Relaxed structures from a DFT study of Al on Zn's site next to a vacancy of Zn in ZnO (P63mc)

They can include metastable forms and reference structures, such as a clean host or a free molecule. Learned potentials proposed many of the starting structures, and made any amorphous part.

A periodic cell (1 Al, 150 O and 148 Zn atoms, net moment 1 μB), relaxed in DD-r2SCAN (23.1% exact exchange):
299
Lattice="16.1289 0 0 -8.0644 13.968 0 0 0 15.5288" pbc="T T T"
Zn 4.836 4.651 0.001
Zn 6.446 7.441 -0.001
Zn 1.617 10.238 0.002
Zn 4.837 10.242 0.002
Zn 0.02 13.057 0.008
Zn 6.37 13.118 0.045
Zn 8.088 10.145 0.052
O -3.201 13.032 1.776
O -0.02 1.879 1.968
O 3.241 1.858 1.957
O 6.449 1.851 1.96
O 9.676 1.865 1.967
O 12.897 1.864 1.967
O -1.62 4.664 1.968
O 1.618 4.656 1.955
O 4.844 4.657 1.97
O 8.06 4.655 1.965
O 11.285 4.66 1.968
O -3.225 7.446 1.968
O 0.001 7.456 1.961
O 3.228 7.45 1.966
O 6.449 7.45 1.967
O 9.675 7.456 1.965
O -4.826 10.23 1.962
O 1.613 10.246 1.97
O 4.835 10.242 1.97
O 8.056 10.228 1.983
O -1.613 10.253 1.954
O 0 13.041 1.97
O 3.219 13.036 1.965
O 6.429 13.038 1.979
O -6.467 13.024 2.166
Zn 1.599 0.905 2.523
Zn -4.871 12.112 2.519
Zn 4.83 0.924 2.564
Zn 8.069 0.938 2.592
Zn 11.29 0.932 2.587
Zn 14.52 0.942 2.595
Zn 0 3.73 2.574
Zn 3.224 3.715 2.57
Zn 6.449 3.719 2.584
Zn 9.676 3.729 2.587
Zn 12.902 3.729 2.583
Zn -1.61 6.52 2.585
Zn 1.612 6.513 2.575
Zn 4.837 6.515 2.588
Zn 8.065 6.52 2.584
Zn 11.289 6.522 2.586
Zn -3.221 9.307 2.583
Zn -0.001 9.312 2.582
Zn 3.223 9.308 2.59
Zn 6.44 9.307 2.605
Zn 9.689 9.32 2.598
Zn -1.608 12.104 2.574
Zn 1.613 12.104 2.594
Zn 4.826 12.101 2.603
Zn 8.07 12.115 2.582
O 4.848 0.915 4.523
O 1.613 0.958 4.546
O -0.004 3.736 4.548
O 3.232 3.728 4.544
O 1.612 6.521 4.548
O -4.797 12.096 4.524
O -1.614 12.111 4.529
O 8.064 0.931 4.557
O 11.283 0.931 4.558
O 14.506 0.932 4.563
O 6.452 3.719 4.553
O 9.674 3.725 4.558
O 12.898 3.728 4.554
O -1.612 6.524 4.556
O 4.838 6.517 4.558
O 8.064 6.516 4.555
O 11.289 6.52 4.557
O -3.217 9.308 4.551
O -0.001 9.316 4.552
O 3.223 9.312 4.56
O 6.444 9.304 4.57
O 9.678 9.31 4.563
O 1.608 12.105 4.561
O 4.825 12.104 4.568
O 8.033 12.086 4.581
Zn 3.227 1.858 5.145
Zn -6.445 13.037 5.067
Zn 0.005 1.866 5.154
Zn 6.446 1.858 5.169
Zn 9.675 1.865 5.18
Zn 12.898 1.867 5.172
Zn -1.614 4.659 5.167
Zn 1.616 4.653 5.159
Zn 4.838 4.653 5.17
Zn 8.061 4.655 5.176
Zn 11.288 4.658 5.173
Zn 3.224 7.446 5.173
Zn 6.451 7.442 5.181
Zn 9.676 7.449 5.176
Zn -3.225 7.45 5.175
Zn 0.002 7.451 5.171
Zn -1.614 10.248 5.169
Zn 1.611 10.242 5.179
Zn 4.835 10.242 5.183
Zn 8.062 10.238 5.184
Zn -4.831 10.25 5.158
Zn -3.226 13.033 5.18
Zn -0.004 13.038 5.175
Zn 3.218 13.04 5.183
Zn 6.446 13.037 5.179
O -0.003 1.867 7.131
O 3.237 1.863 7.121
O 6.453 1.861 7.139
O 12.895 1.867 7.142
O -1.615 4.66 7.139
O 1.616 4.658 7.132
O 4.841 4.654 7.142
O 8.062 4.655 7.147
O 11.287 4.658 7.145
O 3.225 7.448 7.145
O 9.676 7.446 7.147
O -3.225 7.453 7.147
O 0.002 7.453 7.144
O -4.834 10.239 7.133
O -1.611 10.247 7.139
O -6.447 13.033 7.082
O -3.216 13.038 7.143
O -0.002 13.037 7.145
O 9.672 1.862 7.151
O 6.45 7.446 7.151
O 1.61 10.244 7.151
O 4.835 10.241 7.153
O 8.064 10.236 7.158
O 3.22 13.037 7.153
O 6.444 13.037 7.154
Zn 1.617 0.922 7.71
Zn 14.516 0.938 7.745
Zn 0.002 3.727 7.746
Zn 3.224 3.719 7.75
Zn -4.847 12.109 7.725
Zn 8.078 12.115 7.731
Zn 4.838 0.934 7.756
Zn 8.06 0.931 7.769
Zn 11.289 0.934 7.764
Zn 6.45 3.722 7.764
Zn 9.676 3.727 7.763
Zn 12.904 3.729 7.758
Zn -1.611 6.519 7.759
Zn 1.612 6.514 7.76
Zn 4.836 6.514 7.763
Zn 8.065 6.517 7.765
Zn 11.292 6.52 7.761
Zn -3.224 9.316 7.762
Zn -0.004 9.311 7.766
Zn 3.222 9.308 7.765
Zn 6.449 9.309 7.763
Zn 9.685 9.312 7.756
Zn -1.612 12.104 7.769
Zn 1.608 12.106 7.769
Zn 4.835 12.105 7.763
O 1.619 0.931 9.689
O 4.842 0.932 9.725
O 8.06 0.93 9.744
O 11.289 0.933 9.736
O 14.511 0.936 9.717
O 0.002 3.73 9.716
O 3.224 3.722 9.722
O 6.451 3.72 9.738
O 9.676 3.727 9.735
O 12.903 3.729 9.729
O -1.612 6.52 9.731
O 1.612 6.515 9.732
O 4.838 6.514 9.735
O 8.065 6.518 9.738
O 11.291 6.521 9.733
O -3.222 9.318 9.736
O -0.004 9.313 9.74
O 3.224 9.309 9.738
O 6.448 9.309 9.737
O 9.685 9.312 9.731
O -4.833 12.105 9.699
O -1.608 12.102 9.739
O 1.609 12.107 9.743
O 4.833 12.103 9.737
O 8.07 12.11 9.719
Zn 0.008 1.861 10.319
Zn 3.221 1.858 10.337
Zn 9.677 1.865 10.348
Zn 12.906 1.867 10.345
Zn 1.613 4.649 10.349
Zn 4.832 4.649 10.349
Zn -1.607 4.654 10.345
Zn 11.292 4.658 10.346
Zn 0.001 7.446 10.35
Zn -3.223 7.453 10.346
Zn 9.679 7.451 10.348
Zn 8.068 10.243 10.322
Zn -4.836 10.256 10.349
Zn -6.434 13.046 10.313
Zn -3.231 13.035 10.331
Zn 6.451 13.045 10.319
Zn 6.445 1.86 10.36
Zn 8.062 4.656 10.351
Zn 3.224 7.444 10.35
Zn 6.449 7.445 10.35
Zn -1.614 10.244 10.365
Zn 1.612 10.241 10.351
Zn 4.836 10.242 10.35
Zn -0.003 13.037 10.362
Zn 3.224 13.04 10.35
O 3.243 1.849 12.304
O -0.004 1.857 12.278
O 6.442 1.855 12.342
O 9.676 1.865 12.321
O 12.9 1.867 12.316
O 1.617 4.645 12.32
O -1.608 4.655 12.314
O 4.834 4.651 12.32
O 8.06 4.656 12.325
O 11.289 4.66 12.318
O 3.224 7.447 12.322
O 6.45 7.449 12.324
O -3.223 7.456 12.316
O 0.003 7.45 12.323
O 9.677 7.454 12.323
O 1.615 10.241 12.324
O 4.84 10.245 12.325
O 8.066 10.246 12.306
O -4.841 10.262 12.319
O -1.612 10.258 12.346
O -6.428 13.03 12.287
O -3.219 13.04 12.297
O -0.007 13.032 12.343
O 3.225 13.039 12.325
O 6.452 13.042 12.302
Zn 8.093 12.128 12.815
Zn 4.827 0.917 12.926
Zn 8.069 0.936 12.936
Zn 11.293 0.937 12.937
Zn 14.525 0.945 12.923
Zn 0.003 3.703 12.94
Zn 3.222 3.701 12.945
Zn 6.445 3.727 12.935
Zn 9.679 3.729 12.935
Zn 12.908 3.731 12.932
Zn -1.613 6.515 12.934
Zn 1.612 6.504 12.938
Zn 4.835 6.511 12.934
Zn 8.066 6.52 12.937
Zn 11.295 6.522 12.932
Zn -3.238 9.318 12.941
Zn 0.002 9.308 12.937
Zn 3.228 9.307 12.937
Zn 6.455 9.312 12.927
Zn 9.685 9.32 12.923
Zn -1.63 12.117 12.937
Zn 1.616 12.102 12.934
Zn 4.843 12.111 12.928
Zn 1.608 0.92 12.967
Zn -4.84 12.128 12.986
O 1.595 1.052 14.845
O 7.825 11.973 14.806
O 8.066 0.936 14.908
O 11.286 0.932 14.909
O 14.495 0.951 14.895
O -0.016 3.743 14.903
O 3.258 3.696 14.913
O 6.445 3.699 14.91
O 9.672 3.73 14.906
O 12.894 3.739 14.904
O -1.61 6.525 14.903
O 1.615 6.51 14.909
O 4.842 6.515 14.907
O 8.068 6.523 14.911
O 11.291 6.522 14.903
O -3.212 9.296 14.906
O -0.01 9.334 14.911
O 3.228 9.311 14.91
O 6.457 9.315 14.906
O 9.703 9.329 14.902
O -4.505 12.07 14.887
O 1.598 12.103 14.909
O 4.834 12.107 14.906
O 4.862 0.749 14.956
O -1.693 12.204 14.971
Zn 0.025 1.845 15.52
Zn 3.177 1.795 15.519
Zn 6.449 1.849 15.525
Zn 9.68 1.873 15.527
Zn 12.894 1.886 15.526
Zn 1.622 4.623 15.506
Zn -1.612 4.662 15.524
Zn 8.057 4.655 15.523
Zn 11.285 4.664 15.526
Zn -3.221 7.445 15.526
Zn 3.224 7.441 15.525
Zn 0.003 7.451 15.517
Zn 9.69 7.453 15.524
Zn -1.629 10.249 15.515
Zn -4.82 10.282 15.524
Al -3.207 13.017 15.513
Zn 3.213 13.04 15.525

A periodic cell (1 Al, 150 O and 148 Zn atoms, charge -1), relaxed in DD-r2SCAN (23.1% exact exchange):
299
Lattice="16.1289 0 0 -8.0644 13.968 0 0 0 15.5288" pbc="T T T"
Zn 6.451 1.848 0.002
Zn 9.68 1.873 0.002
Zn 4.842 4.656 0.007
Zn 8.058 4.651 -0.001
Zn 11.284 4.662 0
Zn 6.451 7.44 0.002
Zn 1.622 10.241 0.001
Zn 0.021 13.058 0.012
O -3.192 13.036 1.776
O -0.02 1.886 1.963
O 3.252 1.869 1.961
O 6.45 1.85 1.966
O 9.672 1.867 1.973
O 12.891 1.87 1.969
O 8.06 4.649 1.971
O -1.623 4.668 1.97
O 1.617 4.657 1.958
O 4.847 4.657 1.977
O 11.284 4.659 1.972
O -3.225 7.445 1.97
O 3.225 7.448 1.969
O 6.448 7.437 1.974
O 9.677 7.446 1.967
O -0.001 7.456 1.965
O -4.823 10.229 1.955
O 1.608 10.245 1.972
O 4.831 10.24 1.961
O 8.057 10.219 1.967
O -1.614 10.253 1.957
O -0.001 13.043 1.976
O 3.207 13.041 1.971
O 6.423 13.044 1.964
O -6.443 13.042 2.298
Zn 1.601 0.935 2.526
Zn -4.85 12.1 2.522
Zn 8.066 12.112 2.516
Zn 4.83 0.922 2.57
Zn 8.069 0.937 2.598
Zn 11.291 0.933 2.587
Zn 14.519 0.93 2.57
Zn -0.003 3.731 2.571
Zn 3.225 3.723 2.576
Zn 6.449 3.719 2.59
Zn 9.677 3.728 2.592
Zn 12.902 3.727 2.583
Zn -1.612 6.522 2.587
Zn 1.611 6.514 2.576
Zn 4.835 6.518 2.591
Zn 8.065 6.518 2.584
Zn 11.288 6.522 2.586
Zn -3.225 9.306 2.58
Zn -0.003 9.313 2.584
Zn 3.227 9.311 2.581
Zn 6.448 9.31 2.574
Zn 9.677 9.322 2.571
Zn -1.606 12.103 2.579
Zn 1.613 12.103 2.596
Zn 4.834 12.106 2.57
O 4.85 0.916 4.529
O 14.505 0.939 4.548
O -0.006 3.743 4.548
O 9.683 9.305 4.548
O -4.774 12.085 4.532
O -1.61 12.111 4.534
O 4.817 12.103 4.547
O 8.064 0.931 4.565
O 11.28 0.933 4.56
O 1.616 0.985 4.556
O 3.234 3.734 4.55
O 6.452 3.718 4.561
O 9.674 3.724 4.564
O 12.897 3.731 4.557
O -1.612 6.525 4.56
O 1.611 6.522 4.551
O 4.835 6.516 4.562
O 8.064 6.512 4.558
O 11.291 6.518 4.559
O -3.213 9.304 4.55
O -0.003 9.316 4.556
O 3.218 9.31 4.555
O 6.44 9.298 4.55
O 1.604 12.104 4.565
O 8.023 12.081 4.552
Zn -6.448 13.037 4.989
Zn -0.003 1.869 5.15
Zn 8.06 10.24 5.149
Zn 6.446 13.036 5.144
Zn 3.23 1.863 5.154
Zn 6.447 1.858 5.177
Zn 9.676 1.864 5.185
Zn 12.9 1.865 5.165
Zn -1.616 4.66 5.17
Zn 1.614 4.654 5.163
Zn 4.84 4.656 5.177
Zn 8.061 4.655 5.181
Zn 11.288 4.658 5.177
Zn 3.223 7.449 5.173
Zn 6.451 7.446 5.172
Zn -3.226 7.45 5.178
Zn 0.001 7.452 5.175
Zn 9.676 7.452 5.169
Zn -4.834 10.243 5.155
Zn -1.616 10.247 5.172
Zn 1.612 10.241 5.179
Zn 4.839 10.244 5.161
Zn -3.222 13.034 5.189
Zn -0.002 13.037 5.182
Zn 3.222 13.038 5.174
O -6.444 13.035 7.035
O -0.006 1.87 7.127
O 3.24 1.866 7.129
O 6.454 1.861 7.146
O 12.893 1.868 7.137
O -1.616 4.661 7.142
O 1.615 4.659 7.136
O 4.841 4.655 7.149
O 11.287 4.658 7.149
O 3.224 7.449 7.147
O 6.449 7.445 7.144
O 9.676 7.444 7.142
O 0.001 7.453 7.148
O -4.833 10.236 7.129
O -1.611 10.246 7.144
O 4.833 10.24 7.134
O 8.064 10.231 7.127
O 3.218 13.037 7.146
O 6.44 13.04 7.122
O 9.672 1.862 7.156
O 8.061 4.654 7.152
O -3.225 7.453 7.151
O 1.609 10.243 7.152
O -3.213 13.039 7.15
O -0.003 13.036 7.152
Zn 1.613 0.91 7.694
Zn 14.515 0.931 7.736
Zn 6.452 9.315 7.749
Zn 9.679 9.315 7.747
Zn -4.861 12.113 7.71
Zn 4.842 12.105 7.749
Zn 8.082 12.117 7.687
Zn 4.836 0.933 7.765
Zn 8.061 0.93 7.776
Zn 11.292 0.93 7.764
Zn 0.001 3.723 7.751
Zn 3.222 3.72 7.757
Zn 6.449 3.722 7.771
Zn 9.677 3.727 7.769
Zn 12.904 3.725 7.761
Zn -1.613 6.519 7.766
Zn 1.612 6.515 7.765
Zn 4.838 6.518 7.765
Zn 8.063 6.521 7.764
Zn 11.289 6.522 7.764
Zn -3.229 9.318 7.768
Zn -0.003 9.313 7.771
Zn 3.228 9.312 7.764
Zn -1.613 12.103 7.778
Zn 1.612 12.106 7.771
O 1.616 0.925 9.674
O 4.842 0.931 9.732
O 8.06 0.93 9.75
O 11.289 0.931 9.734
O 14.511 0.934 9.702
O 0.001 3.729 9.719
O 3.223 3.722 9.727
O 6.451 3.719 9.744
O 9.676 3.726 9.74
O 12.902 3.727 9.731
O -1.613 6.52 9.737
O 1.613 6.516 9.737
O 4.838 6.516 9.736
O 8.064 6.519 9.735
O 11.289 6.521 9.735
O -3.225 9.319 9.74
O -0.004 9.313 9.745
O 3.226 9.311 9.735
O 6.448 9.311 9.717
O 9.684 9.313 9.716
O -4.841 12.106 9.685
O -1.61 12.102 9.746
O 1.61 12.108 9.744
O 4.836 12.102 9.717
O 8.069 12.109 9.666
Zn 0.007 1.851 10.318
Zn 3.21 1.851 10.338
Zn 12.912 1.859 10.347
Zn 8.066 10.26 10.319
Zn -6.456 13.035 10.319
Zn -3.244 13.03 10.335
Zn 6.465 13.034 10.318
Zn 6.442 1.859 10.368
Zn 9.681 1.863 10.353
Zn 1.611 4.648 10.356
Zn -1.608 4.651 10.352
Zn 4.83 4.652 10.355
Zn 8.062 4.66 10.356
Zn 11.293 4.658 10.353
Zn 0.001 7.446 10.357
Zn 3.226 7.448 10.355
Zn -3.227 7.454 10.353
Zn 6.451 7.458 10.352
Zn 9.676 7.46 10.351
Zn -1.617 10.243 10.372
Zn 1.616 10.242 10.356
Zn 4.846 10.247 10.353
Zn -4.847 10.261 10.35
Zn -0.002 13.034 10.368
Zn 3.237 13.035 10.353
O 3.24 1.849 12.301
O -0.007 1.857 12.273
O 6.441 1.854 12.348
O 9.677 1.863 12.324
O 12.9 1.866 12.315
O 1.615 4.646 12.325
O -1.609 4.656 12.319
O 4.832 4.652 12.323
O 8.06 4.655 12.327
O 11.291 4.66 12.323
O 3.223 7.448 12.325
O -3.225 7.457 12.322
O 0.002 7.45 12.328
O 6.45 7.452 12.32
O 9.677 7.453 12.321
O 1.615 10.24 12.327
O 4.843 10.247 12.32
O 8.068 10.239 12.274
O -4.844 10.263 12.317
O -6.441 13.027 12.272
O -3.226 13.036 12.3
O -0.008 13.03 12.347
O 3.228 13.036 12.321
O 6.451 13.046 12.272
O -1.613 10.256 12.351
Zn 4.82 0.913 12.925
Zn 8.069 0.933 12.94
Zn 11.299 0.93 12.939
Zn 14.528 0.923 12.927
Zn 0.002 3.692 12.946
Zn 3.219 3.696 12.948
Zn 6.444 3.728 12.939
Zn 9.679 3.729 12.938
Zn 12.908 3.724 12.94
Zn -1.615 6.514 12.94
Zn 1.614 6.505 12.944
Zn 4.84 6.518 12.939
Zn 8.062 6.527 12.939
Zn 11.289 6.525 12.939
Zn -3.249 9.323 12.946
Zn 0.004 9.31 12.944
Zn 3.239 9.314 12.943
Zn 6.473 9.331 12.945
Zn 9.666 9.331 12.929
Zn -1.635 12.117 12.939
Zn 1.625 12.103 12.939
Zn 4.87 12.116 12.946
Zn 1.598 0.895 12.97
Zn -4.872 12.134 12.994
Zn 8.083 12.121 12.968
O 1.614 1.113 14.835
O 7.894 12.004 14.834
O 8.065 0.937 14.912
O 11.275 0.937 14.909
O 14.489 0.945 14.893
O -0.021 3.747 14.907
O 3.265 3.712 14.915
O 6.446 3.696 14.914
O 9.671 3.728 14.909
O 12.89 3.733 14.91
O -1.615 6.527 14.909
O 1.613 6.511 14.915
O 4.839 6.508 14.909
O 8.067 6.507 14.911
O 11.286 6.519 14.909
O -3.218 9.299 14.91
O -0.012 9.335 14.917
O 3.226 9.31 14.913
O 6.441 9.273 14.907
O 9.695 9.316 14.9
O -4.488 12.068 14.884
O 1.59 12.105 14.912
O 4.798 12.113 14.907
O 4.869 0.75 14.957
O -1.687 12.205 14.973
Zn 0.013 1.826 15.509
Zn 3.195 1.814 15.523
Zn 12.901 1.865 15.524
Zn 1.619 4.619 15.506
Zn -1.618 4.659 15.525
Zn -3.231 7.449 15.526
Zn 3.229 7.446 15.524
Zn 0.001 7.451 15.52
Zn 9.675 7.464 15.522
Zn -1.636 10.249 15.516
Zn -4.85 10.286 15.51
Zn 4.863 10.256 15.51
Zn 8.071 10.271 15.517
Al -3.201 13.017 15.513
Zn 3.219 13.042 15.527
Zn 6.486 13.039 15.509

The perfect supercell (150 O and 150 Zn atoms), relaxed in r2SCAN:
300
Lattice="16.1778 0 0 -8.0889 14.0103 0 0 0 15.6339" pbc="T T T"
O -0.001 1.868 1.977
O 3.235 1.868 1.977
O 6.47 1.868 1.977
O 9.706 1.868 1.977
O 12.942 1.868 1.977
O -1.618 4.67 1.977
O 1.617 4.67 1.977
O 4.853 4.67 1.977
O 8.088 4.67 1.977
O 11.324 4.67 1.977
O -3.236 7.472 1.977
O -0.001 7.472 1.977
O 3.235 7.472 1.977
O 6.47 7.472 1.977
O 9.706 7.472 1.977
O -4.854 10.274 1.977
O -1.618 10.274 1.977
O 1.617 10.274 1.977
O 4.853 10.274 1.977
O 8.088 10.274 1.977
O -6.472 13.076 1.977
O -3.236 13.076 1.977
O -0.001 13.076 1.977
O 3.235 13.076 1.977
O 6.47 13.076 1.977
Zn 1.617 0.934 2.604
Zn 4.853 0.934 2.604
Zn 8.088 0.934 2.604
Zn 11.324 0.934 2.604
Zn 14.559 0.934 2.604
Zn -0.001 3.736 2.604
Zn 3.235 3.736 2.604
Zn 6.47 3.736 2.604
Zn 9.706 3.736 2.604
Zn 12.941 3.736 2.604
Zn -1.618 6.538 2.604
Zn 1.617 6.538 2.604
Zn 4.853 6.538 2.604
Zn 8.088 6.538 2.604
Zn 11.324 6.538 2.604
Zn -3.236 9.34 2.604
Zn -0.001 9.34 2.604
Zn 3.235 9.34 2.604
Zn 6.47 9.34 2.604
Zn 9.706 9.34 2.604
Zn -4.854 12.142 2.604
Zn -1.618 12.142 2.604
Zn 1.617 12.142 2.604
Zn 4.853 12.142 2.604
Zn 8.088 12.142 2.604
O 1.617 0.934 4.582
O 4.853 0.934 4.582
O 8.088 0.934 4.582
O 11.324 0.934 4.582
O 14.559 0.934 4.582
O -0.001 3.736 4.583
O 3.235 3.736 4.582
O 6.47 3.736 4.582
O 9.706 3.736 4.582
O 12.941 3.736 4.582
O -1.618 6.538 4.582
O 1.617 6.538 4.582
O 4.853 6.538 4.582
O 8.088 6.538 4.582
O 11.324 6.538 4.582
O -3.236 9.34 4.582
O -0.001 9.34 4.582
O 3.235 9.34 4.582
O 6.47 9.34 4.582
O 9.706 9.34 4.582
O -4.854 12.142 4.582
O -1.618 12.142 4.582
O 1.617 12.142 4.582
O 4.853 12.142 4.582
O 8.088 12.142 4.582
Zn -0.001 1.868 5.21
Zn 3.235 1.868 5.21
Zn 6.47 1.868 5.21
Zn 9.706 1.868 5.21
Zn 12.941 1.868 5.21
Zn -1.619 4.67 5.21
Zn 1.617 4.67 5.21
Zn 4.853 4.67 5.21
Zn 8.088 4.67 5.21
Zn 11.324 4.67 5.21
Zn -3.236 7.472 5.21
Zn -0.001 7.472 5.21
Zn 3.235 7.472 5.21
Zn 6.47 7.472 5.209
Zn 9.706 7.472 5.21
Zn -4.854 10.274 5.21
Zn -1.618 10.274 5.21
Zn 1.617 10.274 5.21
Zn 4.853 10.274 5.209
Zn 8.088 10.274 5.21
Zn -6.472 13.076 5.21
Zn -3.236 13.076 5.21
Zn -0.001 13.076 5.21
Zn 3.235 13.076 5.21
Zn 6.47 13.076 5.21
O -0.001 1.868 7.188
O 3.235 1.868 7.188
O 6.47 1.868 7.188
O 9.706 1.868 7.188
O 12.941 1.868 7.188
O -1.618 4.67 7.188
O 1.617 4.67 7.188
O 4.853 4.67 7.188
O 8.088 4.67 7.188
O 11.324 4.67 7.188
O -3.236 7.472 7.188
O -0.001 7.472 7.188
O 3.235 7.472 7.188
O 6.47 7.472 7.188
O 9.706 7.472 7.188
O -4.854 10.274 7.188
O -1.618 10.274 7.188
O 1.617 10.274 7.188
O 4.853 10.274 7.188
O 8.088 10.274 7.188
O -6.472 13.076 7.188
O -3.236 13.076 7.188
O -0.001 13.076 7.188
O 3.235 13.076 7.188
O 6.47 13.076 7.188
Zn 1.617 0.934 7.815
Zn 4.853 0.934 7.815
Zn 8.088 0.934 7.815
Zn 11.324 0.934 7.815
Zn 14.559 0.934 7.815
Zn -0.001 3.736 7.815
Zn 3.235 3.736 7.815
Zn 6.47 3.736 7.815
Zn 9.706 3.736 7.815
Zn 12.942 3.736 7.815
Zn -1.619 6.538 7.815
Zn 1.617 6.538 7.815
Zn 4.853 6.538 7.815
Zn 8.088 6.538 7.815
Zn 11.324 6.538 7.815
Zn -3.236 9.34 7.815
Zn -0.001 9.34 7.815
Zn 3.235 9.34 7.815
Zn 6.47 9.34 7.815
Zn 9.706 9.34 7.815
Zn -4.854 12.142 7.815
Zn -1.619 12.142 7.815
Zn 1.617 12.142 7.815
Zn 4.853 12.142 7.815
Zn 8.088 12.142 7.815
O 1.617 0.934 9.794
O 4.853 0.934 9.794
O 8.088 0.934 9.794
O 11.324 0.934 9.794
O 14.559 0.934 9.794
O -0.001 3.736 9.794
O 3.235 3.736 9.794
O 6.47 3.736 9.794
O 9.706 3.736 9.794
O 12.942 3.736 9.794
O -1.618 6.538 9.794
O 1.617 6.538 9.794
O 4.853 6.538 9.794
O 8.088 6.538 9.794
O 11.324 6.538 9.794
O -3.236 9.34 9.794
O -0.001 9.34 9.794
O 3.235 9.34 9.794
O 6.47 9.34 9.794
O 9.706 9.34 9.794
O -4.854 12.142 9.794
O -1.618 12.142 9.794
O 1.617 12.142 9.794
O 4.853 12.142 9.794
O 8.088 12.142 9.794
Zn -0.001 1.868 10.421
Zn 3.235 1.868 10.421
Zn 6.47 1.868 10.421
Zn 9.706 1.868 10.421
Zn 12.942 1.868 10.421
Zn -1.619 4.67 10.421
Zn 1.617 4.67 10.421
Zn 4.853 4.67 10.421
Zn 8.088 4.67 10.421
Zn 11.324 4.67 10.421
Zn -3.236 7.472 10.421
Zn -0.001 7.472 10.421
Zn 3.235 7.472 10.421
Zn 6.47 7.472 10.421
Zn 9.706 7.472 10.421
Zn -4.854 10.274 10.421
Zn -1.618 10.274 10.421
Zn 1.617 10.274 10.421
Zn 4.853 10.274 10.421
Zn 8.088 10.274 10.421
Zn -6.472 13.076 10.421
Zn -3.236 13.076 10.421
Zn -0.001 13.076 10.421
Zn 3.235 13.076 10.421
Zn 6.47 13.076 10.421
O -0.001 1.868 12.399
O 3.235 1.868 12.399
O 6.47 1.868 12.399
O 9.706 1.868 12.399
O 12.942 1.868 12.399
O -1.618 4.67 12.399
O 1.617 4.67 12.399
O 4.853 4.67 12.399
O 8.088 4.67 12.399
O 11.324 4.67 12.399
O -3.236 7.472 12.399
O -0.001 7.472 12.399
O 3.235 7.472 12.399
O 6.47 7.472 12.399
O 9.706 7.472 12.399
O -4.854 10.274 12.399
O -1.618 10.274 12.4
O 1.617 10.274 12.399
O 4.853 10.274 12.399
O 8.088 10.274 12.399
O -6.472 13.076 12.399
O -3.236 13.076 12.4
O -0.001 13.076 12.399
O 3.235 13.076 12.399
O 6.47 13.076 12.399
Zn 1.617 0.934 13.026
Zn 4.853 0.934 13.027
Zn 8.088 0.934 13.026
Zn 11.324 0.934 13.027
Zn 14.559 0.934 13.026
Zn -0.001 3.736 13.027
Zn 3.235 3.736 13.026
Zn 6.471 3.736 13.027
Zn 9.706 3.736 13.026
Zn 12.941 3.736 13.027
Zn -1.618 6.538 13.027
Zn 1.617 6.538 13.027
Zn 4.853 6.538 13.027
Zn 8.088 6.538 13.027
Zn 11.324 6.538 13.026
Zn -3.236 9.34 13.027
Zn -0.001 9.34 13.027
Zn 3.235 9.34 13.027
Zn 6.47 9.34 13.026
Zn 9.706 9.34 13.026
Zn -4.854 12.142 13.026
Zn -1.618 12.142 13.027
Zn 1.617 12.142 13.026
Zn 4.853 12.142 13.026
Zn 8.088 12.142 13.027
O 1.617 0.934 15.005
O 4.853 0.934 15.005
O 8.088 0.934 15.005
O 11.324 0.934 15.005
O 14.559 0.934 15.005
O -0.001 3.736 15.005
O 3.235 3.736 15.005
O 6.47 3.736 15.005
O 9.706 3.736 15.005
O 12.941 3.736 15.005
O -1.618 6.538 15.005
O 1.617 6.538 15.005
O 4.853 6.538 15.005
O 8.088 6.538 15.005
O 11.324 6.538 15.005
O -3.236 9.34 15.005
O -0.001 9.34 15.005
O 3.235 9.34 15.005
O 6.47 9.34 15.005
O 9.706 9.34 15.005
O -4.854 12.142 15.005
O -1.618 12.142 15.005
O 1.617 12.142 15.005
O 4.853 12.142 15.005
O 8.088 12.142 15.005
Zn -0.001 1.868 15.632
Zn 3.235 1.868 15.632
Zn 6.47 1.868 15.632
Zn 9.706 1.868 15.632
Zn 12.942 1.868 15.632
Zn -1.618 4.67 15.632
Zn 1.617 4.67 15.632
Zn 4.853 4.67 15.632
Zn 8.088 4.67 15.632
Zn 11.324 4.67 15.632
Zn -3.236 7.472 15.632
Zn -0.001 7.472 15.632
Zn 3.235 7.472 15.632
Zn 6.47 7.472 15.632
Zn 9.706 7.472 15.632
Zn -4.854 10.274 15.632
Zn -1.618 10.274 15.632
Zn 1.617 10.274 15.632
Zn 4.853 10.274 15.632
Zn 8.088 10.274 15.632
Zn -6.472 13.076 15.632
Zn -3.236 13.076 15.632
Zn -0.001 13.077 15.632
Zn 3.235 13.077 15.632
Zn 6.47 13.076 15.632
